Relaxed point defects in C2N9B9 (Pm)

Each is one defect in a periodic cell, named by the atoms that it adds and removes. Nearby atoms may have rearranged, and its site needn't be the most stable one. Unless it was free, the lattice is the bulk crystal's, which may come from another functional.

One interstitial B atom (B82C18N81, charge +2, atomic moments summing to 0.6 μB), loosely relaxed in r2SCAN+rVV10:
181
Lattice="-4.3483 0 9.8028 11.5288 0 3.2431 0 12.4888 0" pbc="T T T"
N 7.893 11.22 2.976
B 8.597 12.435 3.044
B 8.651 10 3.147
C -0.719 1.22 3.154
C 10.842 1.269 3.246
B 0.028 2.533 3.238
N 10.138 2.476 3.201
N -0.71 3.757 3.217
B 10.847 3.767 3.184
B 8.669 5.001 3.244
N 10.104 4.999 3.208
B 10.822 6.262 3.233
B 8.66 7.499 3.241
B 6.49 8.739 3.211
N 7.944 8.754 3.202
N 5.751 9.983 3.207
B 6.452 11.221 3.16
C -0.036 12.486 3.224
B 2.134 1.248 3.308
N 3.583 1.235 3.329
N 1.456 2.507 3.293
B 4.318 2.484 3.341
B 8.693 2.517 3.31
N 3.623 3.739 3.31
B 6.501 3.735 3.335
N 7.957 3.728 3.285
B 2.183 3.751 3.3
B 0.014 5.001 3.27
N 1.456 4.991 3.286
B 4.345 4.988 3.307
N 5.792 4.981 3.303
N -0.716 6.237 3.284
B 2.18 6.236 3.304
N 3.623 6.234 3.298
B 6.504 6.239 3.27
N 7.946 6.244 3.253
B 0.012 7.471 3.311
N 1.452 7.479 3.312
B 4.34 7.484 3.285
N 5.784 7.487 3.252
N 10.097 7.519 3.252
N -0.711 8.718 3.31
B 2.174 8.721 3.322
N 3.611 8.729 3.297
B 10.829 8.762 3.282
B 0.018 9.946 3.327
N 1.447 9.967 3.333
B 4.305 9.983 3.276
N 10.111 10.058 3.296
B 2.128 11.225 3.314
N 3.577 11.24 3.292
C -0.747 11.251 3.254
N 1.368 12.482 3.29
B 4.302 12.48 3.318
N 5.761 12.479 3.319
C 10.076 0.036 3.434
B 6.457 1.231 3.448
N 5.778 2.478 3.389
C 10.818 11.261 3.365
N 7.974 1.215 3.538
B 9.005 0.54 4.687
C 8.64 12.443 6.131
C 9.396 1.255 6.156
N 6.453 1.248 6.442
N 8.658 2.473 6.38
C 9.388 11.22 6.399
B 7.127 12.48 6.4
C -1.503 0.006 6.485
N -0.086 0.007 6.516
B 2.842 0.004 6.545
N 4.29 0.003 6.535
C -2.198 1.23 6.461
N 2.119 1.248 6.539
B 0.67 1.258 6.525
B 5.006 1.253 6.525
B -1.443 2.534 6.486
N -0.01 2.519 6.512
B 7.202 2.484 6.465
N 6.492 3.737 6.525
B 9.379 3.737 6.461
N -2.171 3.768 6.486
B 0.715 3.762 6.535
N 2.153 3.756 6.549
B -1.451 5.012 6.518
N -0.008 5.006 6.531
B 7.208 4.994 6.53
N 8.65 4.984 6.511
B 5.046 6.248 6.549
N 6.491 6.247 6.535
B 9.37 6.241 6.531
N -2.177 6.251 6.527
B -1.452 7.49 6.541
N -0.01 7.493 6.55
N 4.326 7.498 6.544
B 7.207 7.498 6.53
N 8.651 7.503 6.529
N -2.173 8.735 6.528
B 9.388 8.739 6.529
B 5.037 8.75 6.536
N 6.494 8.757 6.513
B -1.445 9.968 6.528
N -0.011 9.981 6.544
B 2.849 9.997 6.549
N 4.297 9.992 6.538
B 7.197 10.01 6.486
N 8.676 10.031 6.46
B 0.667 11.243 6.538
N 2.117 11.25 6.54
B 5 11.238 6.532
N 6.447 11.234 6.485
C -2.2 11.272 6.49
B 2.852 2.5 6.553
N 4.3 2.499 6.551
B 5.038 3.743 6.551
B 2.883 5 6.558
N 4.328 4.997 6.554
B 0.717 6.25 6.55
N 2.161 6.248 6.554
B 2.881 7.497 6.555
B 0.714 8.737 6.555
N 2.152 8.741 6.551
B 5.703 0.007 9.723
C 7.209 0.008 9.696
C 7.923 1.223 9.699
B 5.754 2.482 9.745
N 7.214 2.453 9.714
B -2.884 2.554 9.747
B 7.924 3.735 9.731
N -3.608 3.783 9.735
B 5.752 10.025 9.737
N 7.213 10.051 9.729
N 4.995 11.249 9.732
C 7.921 11.281 9.716
C -2.955 0.012 9.831
N -1.561 0.014 9.828
B 1.388 0.012 9.794
N 2.832 0.011 9.777
C -3.652 1.248 9.772
B -0.784 1.272 9.801
N 0.659 1.256 9.806
B 3.555 1.26 9.768
N 4.996 1.257 9.758
N -1.459 2.53 9.783
B 1.4 2.508 9.807
N 2.845 2.507 9.804
B 3.59 3.75 9.794
N 5.039 3.741 9.772
B -0.729 3.775 9.798
N 0.704 3.764 9.814
B -2.886 5.028 9.777
N -1.452 5.017 9.796
B 1.435 5.01 9.813
N 2.877 5.004 9.808
B 5.754 4.999 9.768
N 7.194 4.988 9.751
N -3.619 6.26 9.8
B -0.726 6.26 9.815
N 0.714 6.258 9.815
B 3.596 6.256 9.793
N 5.037 6.254 9.78
B 7.911 6.252 9.765
B -2.893 7.496 9.828
N -1.457 7.502 9.825
B 1.434 7.506 9.804
N 2.875 7.508 9.791
B 5.753 7.51 9.771
N 7.193 7.516 9.766
B -0.734 8.744 9.823
N 0.7 8.751 9.806
B 3.587 8.761 9.769
N 5.038 8.767 9.763
B 7.922 8.769 9.76
B -2.896 9.968 9.844
N -1.468 9.988 9.833
B 1.398 10.006 9.789
N 2.841 10.003 9.76
B -0.786 11.244 9.823
B 3.554 11.247 9.75
N 0.657 11.259 9.806
N -3.622 8.74 9.85
C -3.666 11.275 9.867

One interstitial B atom (B82C18N81, charge -2, atomic moments summing to 0.6 μB), loosely relaxed in r2SCAN+rVV10:
181
Lattice="-4.3483 0 9.8028 11.5288 0 3.2431 0 12.4888 0" pbc="T T T"
B 1.501 2.348 2.112
N 10.087 4.989 3.136
B 10.808 6.246 3.148
B 2.101 1.232 3.154
N 7.906 1.245 3.231
C 10.834 1.21 3.19
N 10.116 2.45 3.201
B 8.667 2.468 3.219
B 2.139 3.732 3.19
N 3.614 3.741 3.249
B 6.493 3.73 3.241
N 7.943 3.73 3.211
B 10.837 3.732 3.158
N 1.421 5.012 3.228
B 4.323 4.972 3.229
N 5.776 4.986 3.226
B 8.653 4.986 3.184
N -0.743 6.242 3.228
B 2.153 6.228 3.226
N 3.605 6.236 3.221
B 6.49 6.235 3.221
N 7.932 6.242 3.197
B -0.012 7.475 3.235
N 1.431 7.48 3.241
B 4.322 7.479 3.244
N 5.771 7.488 3.235
B 8.649 7.497 3.198
N 10.087 7.509 3.171
N -0.736 8.714 3.246
B 6.483 8.744 3.244
N 7.934 8.75 3.216
B 10.816 8.765 3.187
B 8.654 10.012 3.212
N 10.108 10.035 3.183
N 7.901 11.233 3.226
C 10.823 11.274 3.183
B 8.612 12.485 3.213
C 10.114 12.484 3.159
B 4.296 0 3.341
C -0.743 1.204 3.332
B 6.468 1.241 3.277
B 4.306 2.474 3.297
N 5.759 2.49 3.283
N -0.736 3.766 3.308
B -0.012 5.001 3.254
B 2.155 8.72 3.282
N 3.596 8.725 3.277
B -0.004 9.947 3.3
N 1.429 9.953 3.333
B 4.294 9.989 3.299
N 5.745 9.982 3.273
C -0.763 11.242 3.318
N 3.567 11.228 3.341
B 6.462 11.233 3.273
N 5.75 12.477 3.305
N 3.599 1.225 3.358
B 0.007 2.515 3.351
B 2.105 11.225 3.368
N 1.345 12.437 3.415
C -0.049 12.453 3.356
N 1.445 2.527 3.703
B 5.008 1.241 6.527
N 6.445 1.24 6.503
C 9.384 1.194 6.512
N 8.664 2.435 6.497
B 2.85 2.486 6.544
N 4.294 2.489 6.529
B 7.21 2.459 6.496
B 0.714 3.747 6.542
B 5.037 3.727 6.508
N 6.485 3.721 6.491
B 9.373 3.718 6.506
N -2.171 3.757 6.526
B -1.452 4.997 6.515
N -0.01 4.995 6.516
B 2.877 4.984 6.523
N 4.321 4.984 6.511
B 7.197 4.976 6.483
N 8.632 4.974 6.475
N -2.177 6.24 6.498
B 0.715 6.236 6.516
N 2.158 6.238 6.521
B 5.038 6.234 6.504
N 6.478 6.234 6.485
B 9.349 6.236 6.473
B -1.453 7.48 6.512
N -0.011 7.483 6.516
B 2.876 7.486 6.528
N 4.319 7.486 6.519
B 7.192 7.49 6.486
N 8.629 7.498 6.472
N -2.173 8.724 6.518
B 0.71 8.729 6.543
N 2.148 8.731 6.546
B 5.03 8.743 6.524
N 6.478 8.745 6.502
B 9.36 8.753 6.484
B -1.446 9.962 6.546
N 4.292 9.984 6.549
B 7.195 10.007 6.503
N 8.648 10.026 6.492
B 5.006 11.234 6.542
N 6.443 11.231 6.514
C 9.365 11.259 6.509
B 7.157 12.481 6.503
C 8.658 12.473 6.483
C -2.199 1.218 6.563
B 0.669 1.247 6.575
N 2.117 1.238 6.582
B -1.443 2.521 6.571
N -0.011 2.508 6.576
N 2.151 3.745 6.551
N -0.012 9.971 6.562
B 2.848 9.99 6.56
B 0.667 11.237 6.573
N 2.116 11.238 6.579
C -2.199 11.263 6.55
C -1.504 12.486 6.566
N -0.086 12.484 6.585
B 2.841 12.486 6.568
N 4.285 12.48 6.557
N -1.442 2.517 9.727
B -0.741 3.741 9.731
N -3.633 3.782 9.7
N 0.711 3.754 9.717
B -2.915 4.996 9.712
N -1.46 5.003 9.75
N -3.63 6.256 9.686
B -2.906 7.488 9.742
N 7.194 7.505 9.748
C -2.962 0.011 9.789
N -1.533 0.004 9.827
B 1.394 0.005 9.803
N 2.841 0 9.802
C -3.649 1.23 9.819
N 0.676 1.245 9.759
B 3.562 1.25 9.789
N 5.002 1.248 9.782
C 7.926 1.21 9.785
B -0.787 1.27 9.776
N 7.216 2.441 9.775
B 1.403 2.495 9.752
N 2.853 2.498 9.768
B 5.758 2.468 9.78
B 3.592 3.737 9.767
N 5.043 3.731 9.764
B 7.925 3.72 9.784
B 1.431 4.993 9.752
N 2.879 4.994 9.759
B 5.756 4.985 9.763
N 7.195 4.978 9.751
B -0.74 6.237 9.77
N 0.711 6.246 9.769
B 3.596 6.243 9.769
N 5.039 6.243 9.756
B 7.911 6.24 9.752
N -1.46 7.491 9.77
B 1.428 7.493 9.792
N 2.875 7.495 9.78
B 5.753 7.499 9.762
N -3.625 8.732 9.753
B -0.741 8.737 9.808
N 0.701 8.739 9.813
B 3.588 8.751 9.79
N 5.039 8.755 9.77
B 7.921 8.762 9.762
B -2.898 9.972 9.783
N -1.462 9.979 9.819
B 1.399 9.999 9.822
N 2.847 9.991 9.805
B 5.754 10.017 9.779
N 7.214 10.04 9.765
N 0.669 11.247 9.825
B 3.56 11.24 9.804
N 5 11.237 9.785
C -3.651 11.269 9.759
B -0.788 11.253 9.832
C 7.925 11.274 9.775
B 5.708 12.487 9.793
C 7.212 12.485 9.766
B -2.893 2.553 10.187

One interstitial C atom (B81C19N81, charge +2), loosely relaxed in r2SCAN+rVV10:
181
Lattice="-4.3483 0 9.8028 11.5288 0 3.2431 0 12.4888 0" pbc="T T T"
B 6.436 1.267 3.036
N 7.89 1.278 2.982
N 5.733 0.01 3.087
B 8.541 0.03 3.121
N 5.744 2.51 3.111
B 8.641 2.513 3.113
B 6.445 11.248 3.118
N 7.899 11.258 3.128
B 4.289 0 3.197
C -0.706 1.216 3.223
N 3.57 1.244 3.22
B 0.038 2.532 3.243
B 4.301 2.503 3.193
N 10.114 2.489 3.198
N -0.705 3.75 3.215
N 3.612 3.756 3.234
B 6.483 3.756 3.159
N 7.938 3.753 3.157
B 10.826 3.784 3.194
B 4.339 5.003 3.24
N 5.78 5.006 3.216
B 8.651 5.017 3.228
N 10.089 5.017 3.228
N 5.747 10.004 3.201
B 2.129 1.251 3.294
C 10.828 1.31 3.298
N 1.461 2.51 3.284
B 2.18 3.76 3.269
B 0.015 4.993 3.281
N 1.454 4.995 3.276
N -0.716 6.224 3.335
B 2.18 6.238 3.301
N 3.62 6.247 3.271
B 6.497 6.258 3.257
N 7.939 6.267 3.276
B 10.809 6.277 3.286
B 4.339 7.495 3.278
N 5.781 7.507 3.266
B 8.65 7.522 3.321
N 10.088 7.537 3.345
N 3.611 8.737 3.297
B 6.483 8.763 3.258
N 7.937 8.784 3.312
B 4.302 9.993 3.259
B 8.638 10.034 3.312
N 3.567 11.245 3.267
C -0.04 12.469 3.342
B 0.016 7.454 3.393
N 1.453 7.476 3.351
B 2.179 8.716 3.366
B 10.819 8.776 3.4
N 1.456 9.957 3.429
B 2.126 11.217 3.366
N 1.357 12.476 3.353
N -0.705 8.695 3.468
B 0.03 9.922 3.498
N 10.104 10.078 3.468
C -0.737 11.212 3.46
C 10.809 11.27 3.53
C 10.058 0.086 3.674
C 9.375 0.432 4.938
C 9.421 1.286 6.133
C 8.731 12.336 6.075
N 6.489 1.221 6.295
N 8.665 2.473 6.347
B 7.162 12.456 6.278
B 5.032 1.231 6.401
N 4.318 2.477 6.439
B 7.217 2.47 6.36
N 6.498 3.716 6.441
N 6.48 11.217 6.442
N 4.31 12.473 6.446
C -1.5 0 6.519
C -2.195 1.225 6.475
B 0.679 1.247 6.502
N 2.131 1.233 6.477
B -1.438 2.528 6.482
N -0.003 2.508 6.492
B 2.868 2.483 6.475
N 2.164 3.74 6.494
B 5.047 3.725 6.462
B 9.385 3.73 6.461
N -2.169 3.761 6.487
B 0.724 3.75 6.508
B -1.447 5.004 6.529
N -0.003 4.995 6.528
B 2.889 4.986 6.516
N 4.334 4.978 6.5
B 7.21 4.972 6.511
N 8.652 4.967 6.527
N 2.167 6.235 6.545
B 5.05 6.229 6.533
N 6.494 6.226 6.543
N 4.332 7.483 6.548
N 4.312 9.979 6.532
N 2.128 11.237 6.53
B 5.023 11.223 6.483
N -0.08 12.486 6.53
B 2.858 12.478 6.491
N -2.175 6.244 6.561
B 0.723 6.238 6.559
B 9.373 6.218 6.59
B -1.449 7.483 6.591
N -0.005 7.484 6.589
B 2.887 7.482 6.559
B 7.21 7.472 6.592
N 8.652 7.472 6.633
N -2.171 8.729 6.598
B 0.72 8.727 6.596
N 2.16 8.729 6.572
B 5.044 8.733 6.553
N 6.501 8.735 6.572
B -1.44 9.962 6.597
N -0.005 9.972 6.601
B 2.861 9.984 6.55
B 7.21 9.98 6.55
N 8.684 9.979 6.65
C 9.422 11.134 6.567
B 0.677 11.233 6.561
C -2.198 11.267 6.554
B 9.396 8.696 6.698
B 1.378 0.02 9.743
N 2.822 0.015 9.711
B 5.699 0.01 9.705
C 7.208 0.005 9.712
C 7.924 1.22 9.704
N 0.647 1.264 9.737
B 3.549 1.264 9.692
N 4.992 1.259 9.687
N -1.471 2.543 9.741
B 1.393 2.516 9.722
N 2.837 2.512 9.701
B 5.751 2.482 9.697
N 7.214 2.45 9.701
B -2.897 2.574 9.727
N 5.035 3.742 9.725
B 7.924 3.732 9.728
N -3.626 3.798 9.739
N 0.694 3.772 9.741
B 3.583 3.754 9.725
B 3.547 11.253 9.737
N 4.991 11.251 9.74
N -1.582 0.028 9.844
C -3.669 1.27 9.79
B -0.795 1.286 9.767
B -0.739 3.788 9.751
B -2.9 5.043 9.785
N -1.464 5.029 9.776
B 1.427 5.017 9.764
N 2.869 5.009 9.759
B 5.75 4.999 9.757
N 7.192 4.986 9.758
B 7.911 6.248 9.795
N -3.632 6.275 9.84
B -0.736 6.271 9.806
N 0.704 6.266 9.793
B 3.59 6.26 9.784
N 5.032 6.256 9.788
N -1.467 7.514 9.845
B 1.425 7.514 9.805
N 2.868 7.513 9.801
B 5.75 7.51 9.805
N 7.192 7.513 9.814
B -0.745 8.755 9.845
N 0.689 8.76 9.815
B 3.581 8.766 9.794
N 5.033 8.769 9.804
B 7.922 8.766 9.821
B 1.389 10.014 9.791
N 2.834 10.009 9.774
B 5.748 10.026 9.776
N 7.211 10.049 9.788
B -0.798 11.254 9.836
N 0.644 11.268 9.787
C 7.922 11.279 9.766
C -2.97 0.033 9.891
B -2.903 7.509 9.876
N -3.633 8.755 9.935
B -2.908 9.982 9.922
N -1.48 10.002 9.869
C -3.683 11.292 9.975

One interstitial C atom (B81C19N81, charge -2), loosely relaxed in r2SCAN+rVV10:
181
Lattice="-4.3483 0 9.8028 11.5288 0 3.2431 0 12.4888 0" pbc="T T T"
B 1.468 2.557 0.505
C 1.248 2.177 2.061
N 3.565 1.243 3.148
B 2.038 1.276 3.07
B 0.066 2.46 3.07
N -0.725 3.744 3.107
B 4.275 0.017 3.224
N 5.735 0.003 3.231
B 8.611 0.007 3.205
C 10.116 0.006 3.168
C 10.837 1.221 3.22
B 6.46 1.252 3.214
N 7.902 1.254 3.205
B 4.293 2.48 3.199
N 5.75 2.499 3.201
B 8.667 2.476 3.219
N 10.119 2.458 3.235
B 6.491 3.738 3.207
N 7.942 3.737 3.202
B 10.844 3.741 3.23
B -0.012 4.972 3.176
N 1.437 5.009 3.236
B 4.332 4.992 3.229
N 5.78 4.998 3.205
B 8.656 4.994 3.19
N 10.091 4.995 3.161
N -0.736 6.226 3.202
B 2.159 6.236 3.233
N 3.61 6.247 3.245
B 6.494 6.248 3.216
N 7.936 6.252 3.196
B 10.81 6.253 3.171
B -0.011 7.463 3.239
N 1.434 7.482 3.239
N 5.773 7.5 3.238
B 8.651 7.509 3.203
N 10.09 7.518 3.181
B 6.482 8.758 3.241
N 7.933 8.762 3.217
B 10.818 8.774 3.196
B 8.651 10.025 3.214
N 10.107 10.046 3.191
B 6.454 11.248 3.241
N 7.897 11.246 3.214
C 10.824 11.283 3.192
N 3.618 3.758 3.252
B 4.325 7.494 3.255
N -0.736 8.701 3.277
B 2.152 8.728 3.287
N 3.595 8.736 3.279
B -0.009 9.939 3.337
N 1.426 9.958 3.348
B 4.288 10.003 3.278
N 5.74 9.996 3.253
N 3.559 11.243 3.289
C -0.756 1.187 3.37
B 2.172 3.765 3.363
C -0.77 11.228 3.376
B 2.096 11.24 3.358
C -0.068 12.447 3.403
N 1.339 12.448 3.422
N 1.475 2.573 3.72
B 9.393 3.699 6.437
B 5.01 1.232 6.506
N 6.445 1.229 6.501
C 9.384 1.178 6.55
B 7.215 2.448 6.492
N 8.663 2.423 6.492
B 2.849 2.478 6.526
N 4.294 2.48 6.502
B 0.714 3.74 6.535
N 2.152 3.739 6.545
B 5.04 3.717 6.494
N 6.487 3.711 6.482
N -2.17 3.754 6.537
B -1.451 4.993 6.52
N -0.009 4.99 6.514
B 2.879 4.977 6.525
N 4.323 4.975 6.508
B 7.205 4.963 6.481
N 8.64 4.958 6.46
N -2.176 6.237 6.51
B 0.715 6.231 6.519
N 2.159 6.23 6.525
B 5.042 6.223 6.507
N 6.481 6.222 6.492
B 9.355 6.218 6.459
B -1.452 7.476 6.524
N -0.01 7.477 6.526
B 2.877 7.478 6.532
N 4.32 7.476 6.522
B 7.196 7.477 6.495
N 8.633 7.483 6.481
N -2.171 8.721 6.537
N 2.148 8.723 6.55
B 5.032 8.732 6.523
N 6.478 8.731 6.509
B 9.359 8.739 6.511
N 4.291 9.973 6.538
B 7.194 9.993 6.517
N 8.645 10.009 6.529
B 5.006 11.223 6.525
N 6.441 11.216 6.514
B 2.842 12.478 6.547
N 4.285 12.472 6.527
B 7.155 12.467 6.517
C 8.653 12.456 6.53
C -2.196 1.216 6.581
B 0.67 1.242 6.567
N 2.118 1.23 6.564
B -1.441 2.518 6.571
N -0.01 2.503 6.573
B 0.711 8.723 6.552
B -1.444 9.958 6.564
N -0.011 9.965 6.577
B 2.848 9.982 6.553
B 0.668 11.231 6.578
N 2.116 11.231 6.571
C 9.359 11.245 6.56
C -2.197 11.26 6.574
C -1.502 12.483 6.584
N -0.084 12.479 6.595
B 1.408 2.5 9.744
N 2.858 2.501 9.748
N 0.716 3.76 9.725
N -3.627 6.263 9.714
C -2.957 0.02 9.811
N -1.528 0.014 9.848
B 1.398 0.01 9.787
N 2.845 0.003 9.78
B 5.711 0 9.794
N 5.005 1.249 9.775
C 7.929 1.209 9.803
B -0.78 1.281 9.82
N 0.681 1.251 9.752
B 3.566 1.253 9.772
N 7.219 2.441 9.789
N -1.434 2.529 9.842
B 5.762 2.469 9.782
B 3.596 3.74 9.757
N 5.046 3.732 9.763
B 7.927 3.719 9.792
N -3.623 3.791 9.829
B -0.735 3.751 9.784
B -2.91 5.004 9.777
N -1.454 5.013 9.789
B 1.435 5 9.75
N 2.882 4.997 9.751
B 5.758 4.986 9.77
N 7.197 4.978 9.766
B -0.736 6.247 9.782
B 3.598 6.247 9.769
N 5.041 6.245 9.763
B 7.912 6.239 9.765
N 0.715 6.253 9.77
B -2.904 7.496 9.754
N -1.457 7.5 9.776
B 1.431 7.5 9.791
N 2.878 7.5 9.779
B 5.756 7.5 9.771
N 7.196 7.505 9.763
N -3.623 8.741 9.758
B -0.739 8.746 9.808
N 0.703 8.745 9.81
B 3.591 8.755 9.789
N 5.041 8.756 9.775
B 7.923 8.76 9.778
B -2.897 9.98 9.787
N -1.461 9.988 9.819
B 1.401 10.005 9.814
N 2.849 9.995 9.797
B 5.757 10.018 9.785
N 7.216 10.039 9.782
B 3.564 11.243 9.793
N 5.003 11.238 9.783
C -3.649 11.279 9.766
B -0.786 11.26 9.834
N 0.671 11.253 9.816
C 7.927 11.273 9.796
C 7.215 12.485 9.784
C -3.644 1.236 9.856

One interstitial C atom (B81C19N81, charge -4), loosely relaxed in r2SCAN+rVV10:
181
Lattice="-4.3483 0 9.8028 11.5288 0 3.2431 0 12.4888 0" pbc="T T T"
C 0.54 3.419 1.128
B 0.139 2.761 2.593
C -0.694 1.335 2.803
C -0.039 0.094 3
N 10.099 2.352 2.977
C 10.089 12.403 3.027
N 1.388 0.045 3.089
N 7.893 1.198 3.116
B 8.68 2.416 3.084
N 10.092 9.966 3.148
C 10.806 11.199 3.098
C -0.731 11.345 3.134
B 8.597 12.435 3.103
B 6.468 1.225 3.21
B 10.994 3.619 3.205
B 6.508 3.712 3.244
N 7.937 3.682 3.156
B 8.682 4.929 3.187
N 10.085 4.916 3.183
N 7.929 6.199 3.223
B 8.643 7.447 3.224
N 10.07 7.448 3.24
B 6.48 8.723 3.244
N 7.922 8.71 3.209
B 10.804 8.688 3.226
B 0.011 10.031 3.227
N 1.446 10.011 3.234
N 5.738 9.969 3.243
B 8.643 9.963 3.171
B 6.456 11.212 3.21
N 7.885 11.187 3.153
B 2.116 11.283 3.177
N 3.571 11.252 3.237
N 5.741 12.465 3.232
B 4.299 0.006 3.263
N 3.589 1.247 3.332
B 2.127 1.307 3.262
B 4.314 2.495 3.345
N 5.757 2.476 3.271
N -0.72 3.825 3.342
N 5.778 4.972 3.299
B 6.499 6.214 3.267
B 10.79 6.157 3.284
B 4.326 7.489 3.323
N 5.768 7.474 3.282
N 3.599 8.743 3.3
N -0.713 8.789 3.304
B 2.158 8.759 3.306
B 4.295 9.997 3.258
N 1.472 2.536 3.368
B 2.169 3.761 3.44
N 3.622 3.756 3.438
B -0.007 5.036 3.445
B 4.337 4.991 3.376
N 3.613 6.25 3.393
B 2.161 6.254 3.431
B 0 7.533 3.386
N 1.444 7.521 3.392
N 1.45 5.03 3.512
N -0.724 6.305 3.458
C 9.433 1.292 6.243
N 8.688 2.514 6.334
B 7.196 0.063 6.448
C 8.703 0.071 6.361
B 7.246 2.526 6.444
N 8.677 10.098 6.45
C 9.397 11.341 6.382
C -1.51 0.024 6.509
N -0.077 0.023 6.509
B 2.859 0.037 6.521
N 4.307 0.041 6.512
B 0.675 1.281 6.523
N 2.134 1.274 6.537
B 5.037 1.293 6.51
N 6.473 1.302 6.454
N 4.317 2.536 6.542
N 6.506 3.78 6.523
B 9.416 3.789 6.516
N -2.171 8.736 6.55
B 5.053 8.794 6.535
N 6.5 8.806 6.516
B 9.383 8.822 6.522
B -1.447 9.978 6.519
N -0.004 9.998 6.538
B 2.864 10.031 6.532
N 4.312 10.036 6.518
B 7.224 10.071 6.481
C -2.195 11.274 6.476
B 0.672 11.268 6.515
N 2.13 11.278 6.514
B 5.035 11.287 6.504
N 6.475 11.295 6.473
C -2.197 1.238 6.581
N 0.003 2.535 6.566
B 2.869 2.527 6.555
B -1.445 2.56 6.643
B 0.72 3.777 6.591
N 2.168 3.78 6.593
B 5.063 3.778 6.557
N 0.007 5.024 6.629
B 2.893 5.024 6.6
N 4.338 5.032 6.585
B 7.223 5.036 6.572
N 8.65 5.042 6.595
B 0.722 6.262 6.622
N 2.174 6.277 6.611
B 5.057 6.284 6.577
N 6.495 6.294 6.568
B 9.371 6.295 6.624
B -1.457 7.486 6.627
N -0.003 7.51 6.616
B 2.89 7.526 6.584
N 4.335 7.538 6.564
B 7.216 7.549 6.552
N 8.651 7.567 6.568
B 0.716 8.756 6.576
N 2.161 8.771 6.563
B -1.451 4.998 6.703
N -2.174 6.256 6.694
N -2.147 3.776 6.761
N -3.616 3.724 8.804
C -3.675 1.158 9.583
B 3.562 1.216 9.749
N 4.999 1.225 9.727
N 5.023 8.735 9.737
B 5.746 9.998 9.721
N 7.208 10.036 9.705
C -3.671 11.191 9.7
B 3.548 11.204 9.732
N 4.987 11.213 9.696
C 7.925 11.277 9.707
C -2.992 12.438 9.663
N -1.553 12.424 9.728
N 2.828 12.45 9.734
B 5.705 12.47 9.729
C 7.21 12.481 9.712
B -0.82 1.214 9.758
N 0.658 1.192 9.769
C 7.911 1.229 9.825
N -1.482 2.448 9.788
B 1.395 2.444 9.798
N 2.847 2.457 9.779
B -3.035 2.574 9.77
N 0.699 3.692 9.846
B 3.598 3.703 9.82
N 5.04 3.711 9.85
N 2.868 4.955 9.815
B 3.588 6.207 9.802
N 5.027 6.227 9.783
B 1.398 7.428 9.841
N 2.852 7.454 9.793
B 5.747 7.48 9.781
N 7.187 7.509 9.793
N -3.642 8.641 9.829
N 0.677 8.679 9.835
B 3.57 8.711 9.766
B 7.918 8.76 9.77
B -2.923 9.886 9.787
N -1.481 9.906 9.815
B 1.377 9.94 9.79
N 2.829 9.952 9.752
B -0.813 11.186 9.771
N 0.651 11.19 9.771
B 1.376 12.443 9.76
N 7.213 2.424 9.939
B 5.776 2.451 9.854
B -0.766 3.674 9.882
B 1.416 4.936 9.852
B 5.774 4.973 9.887
B -0.796 6.127 9.939
N 0.681 6.177 9.88
B 7.898 6.229 9.915
B -2.947 7.353 9.917
N -1.488 7.406 9.931
B -0.775 8.65 9.866
B -3.058 4.692 10.022
N -1.498 4.895 9.983
N 7.187 4.998 9.981
N -3.666 6.133 9.966
B 7.936 3.738 10.507
C 6.443 1.133 12.801
